Relaxed crystal structures

BiScSnO5 (I4/mmm), relaxed in r2SCAN+rVV10:
{"group": "I4/mmm", "cell": {"a": 5.506, "c": 16.575}, "sites": [["Bi", "4c", 0, 0.5, 0], ["Sc", "4e", 0, 0, 0.1381], ["Sn", "4e", 0, 0, 0.3671], ["O", "4e", 0, 0, 0.2517], ["O", "16m", 0.2477, 0.2477, 0.4097]]}

BiScSnO5 (Pbam), relaxed in r2SCAN+rVV10:
{"group": "Pbam", "cell": {"a": 7.647, "b": 8.89, "c": 6.248}, "sites": [["Bi", "4g", 0.15, 0.1513, 0], ["Sn", "4f", 0, 0.5, 0.252], ["Sc", "4h", 0.3935, 0.3475, 0.5], ["O", "4e", 0, 0, 0.2846], ["O", "4g", 0.1668, 0.438, 0], ["O", "4h", 0.1378, 0.4002, 0.5], ["O", "8i", 0.3637, 0.1941, 0.2448]]}

BiScSnO5 (C2/c), relaxed in r2SCAN+rVV10:
{"group": "C2/c", "cell": {"a": 12.446, "b": 10.971, "c": 6.236, "beta": 101.05}, "sites": [["Bi", "4e", 0, 0.9182, 0.25], ["Bi", "4e", 0, 0.2527, 0.25], ["Sn", "4e", 0, 0.5684, 0.25], ["Sn", "4c", 0.25, 0.25, 0], ["Sc", "8f", 0.2603, 0.5959, 0.9637], ["O", "8f", 0.0885, 0.5596, 0.9659], ["O", "8f", 0.0855, 0.2919, 0.9142], ["O", "8f", 0.0701, 0.9069, 0.9418], ["O", "8f", 0.2167, 0.2255, 0.2993], ["O", "8f", 0.2128, 0.9262, 0.3661]]}

BiScSnO5 (Pna21), relaxed in r2SCAN+rVV10:
{"group": "Pna2_1", "cell": {"a": 7.389, "b": 5.255, "c": 10.543}, "sites": [["Bi", "4a", 0.2115, 0.7457, 0.25], ["Sn", "4a", 0.9146, 0.2529, 0.0663], ["Sc", "4a", 0.9106, 0.2505, 0.4355], ["O", "4a", 0.8735, 0.3948, 0.2478], ["O", "4a", 0.0239, 0.9121, 0.1202], ["O", "4a", 0.0334, 0.9144, 0.3886], ["O", "4a", 0.6661, 0.0713, 0.054], ["O", "4a", 0.6634, 0.0634, 0.4602]]}

BiScSnO5 (P212121), relaxed in r2SCAN+rVV10:
{"group": "P2_12_12_1", "cell": {"a": 7.406, "b": 10.534, "c": 5.246}, "sites": [["Bi", "4a", 0.2106, 0.2483, 0.9945], ["Sn", "4a", 0.9143, 0.0625, 0.5042], ["Sc", "4a", 0.9092, 0.4322, 0.4997], ["O", "4a", 0.872, 0.2438, 0.6446], ["O", "4a", 0.0283, 0.1157, 0.1662], ["O", "4a", 0.0289, 0.3844, 0.1579], ["O", "4a", 0.6682, 0.0486, 0.3184], ["O", "4a", 0.6602, 0.4537, 0.3163]]}

BiScSnO5 (P21/c), relaxed in r2SCAN+rVV10:
{"group": "P2_1/n", "cell": {"a": 5.25, "b": 7.408, "c": 10.525, "beta": 89.8}, "sites": [["Bi", "4e", 0.7429, 0.2128, 0.2575], ["Sn", "4e", 0.2529, 0.9119, 0.0627], ["Sc", "4e", 0.2498, 0.9192, 0.4333], ["O", "4e", 0.3965, 0.8742, 0.243], ["O", "4e", 0.913, 0.0286, 0.1164], ["O", "4e", 0.9102, 0.0274, 0.3845], ["O", "4e", 0.0668, 0.6692, 0.0501], ["O", "4e", 0.0691, 0.6621, 0.455]]}

BiScSnO5 (Cmc21), relaxed in r2SCAN+rVV10:
{"group": "Cmc2_1", "cell": {"a": 3.987, "b": 10.769, "c": 11.063}, "sites": [["Bi", "4a", 0, 0.184, 0.26], ["Sn", "4a", 0, 0.135, 0.5684], ["Sc", "4a", 0, 0.1383, 0.9488], ["O", "4a", 0, 0.7996, 0.2526], ["O", "4a", 0, 0.0448, 0.1158], ["O", "4a", 0, 0.0434, 0.4039], ["O", "4a", 0, 0.3134, 0.0656], ["O", "4a", 0, 0.2998, 0.4582]]}

BiScSnO5 (Pnma), relaxed in r2SCAN+rVV10:
{"group": "Pnma", "cell": {"a": 10.081, "b": 3.496, "c": 12.23}, "sites": [["Sc", "4c", 0.1029, 0.25, 0.196], ["Bi", "4c", 0.1218, 0.25, 0.5979], ["Sn", "4c", 0.1912, 0.25, 0.8848], ["O", "4c", 0.4501, 0.25, 0.1979], ["O", "4c", 0.2278, 0.25, 0.0498], ["O", "4c", 0.2679, 0.25, 0.7241], ["O", "4c", 0.4982, 0.25, 0.6277], ["O", "4c", 0.2115, 0.25, 0.3808]]}

LaScSnO5 (Pnma), relaxed in r2SCAN+rVV10:
{"group": "Pnma", "cell": {"a": 10.575, "b": 3.845, "c": 11.065}, "sites": [["Sc", "4c", 0.1236, 0.25, 0.249], ["La", "4c", 0.1283, 0.25, 0.5924], ["Sn", "4c", 0.1651, 0.25, 0.9041], ["O", "4c", 0.5054, 0.25, 0.1047], ["O", "4c", 0.2134, 0.25, 0.0784], ["O", "4c", 0.2848, 0.25, 0.7614], ["O", "4c", 0.5078, 0.25, 0.6873], ["O", "4c", 0.2719, 0.25, 0.4016]]}

BiScSnO5 (P21/m), relaxed in r2SCAN+rVV10:
{"group": "P2_1/m", "cell": {"a": 7.407, "b": 10.499, "c": 5.253, "beta": 90.54}, "sites": [["Bi", "2e", 0.2235, 0.25, 0.7434], ["Bi", "2e", 0.7035, 0.25, 0.7617], ["Sn", "4f", 0.914, 0.0648, 0.2507], ["Sc", "4f", 0.419, 0.0656, 0.2479], ["O", "2e", 0.8755, 0.25, 0.3914], ["O", "2e", 0.3768, 0.25, 0.0954], ["O", "4f", 0.0333, 0.1157, 0.9154], ["O", "4f", 0.5203, 0.1174, 0.5936], ["O", "4f", 0.6696, 0.0524, 0.0701], ["O", "4f", 0.1622, 0.0429, 0.4343]]}

BiScSnO5 (Cc), relaxed in r2SCAN+rVV10:
{"group": "Cc", "cell": {"a": 12.537, "b": 10.809, "c": 6.352, "beta": 101.36}, "sites": [["Bi", "4a", -0.0149, 0.9105, 0.2414], ["Bi", "4a", 0.01, 0.2582, 0.24], ["Sc", "4a", 0.0072, 0.5738, 0.2175], ["Sn", "4a", 0.2478, 0.2485, 0.0023], ["Sc", "4a", 0.2542, 0.594, 0.9662], ["Sn", "4a", 0.7417, 0.4037, 0.0504], ["O", "4a", 0.0865, 0.5554, 0.9579], ["O", "4a", 0.904, 0.4305, 0.0835], ["O", "4a", 0.0817, 0.2811, 0.9231], ["O", "4a", 0.9123, 0.7186, 0.0782], ["O", "4a", 0.0756, 0.9095, 0.9677], ["O", "4a", 0.9215, 0.0995, 0.0623], ["O", "4a", 0.2197, 0.2192, 0.2998], ["O", "4a", 0.7578, 0.7749, 0.6944], ["O", "4a", 0.2239, 0.9335, 0.3727], ["O", "4a", 0.782, 0.0742, 0.6391]]}

LaScSnO5 (Pbam), relaxed in r2SCAN+rVV10:
{"group": "Pbam", "cell": {"a": 7.718, "b": 9.087, "c": 6.195}, "sites": [["La", "4g", 0.1274, 0.1668, 0], ["Sn", "4f", 0, 0.5, 0.2504], ["Sc", "4h", 0.3934, 0.353, 0.5], ["O", "4e", 0, 0, 0.2767], ["O", "4g", 0.1658, 0.4399, 0], ["O", "4h", 0.151, 0.4219, 0.5], ["O", "8i", 0.3913, 0.2047, 0.2428]]}

LaScSnO5 (P21/c), relaxed in r2SCAN+rVV10:
{"group": "P2_1/n", "cell": {"a": 5.288, "b": 7.464, "c": 10.427, "beta": 90.42}, "sites": [["La", "4e", 0.7039, 0.2347, 0.2534], ["Sn", "4e", 0.2509, 0.9205, 0.0626], ["Sc", "4e", 0.2456, 0.9307, 0.4365], ["O", "4e", 0.3826, 0.8864, 0.2449], ["O", "4e", 0.9058, 0.0195, 0.117], ["O", "4e", 0.8989, 0.011, 0.3815], ["O", "4e", 0.0643, 0.6749, 0.0522], ["O", "4e", 0.0617, 0.6665, 0.4533]]}
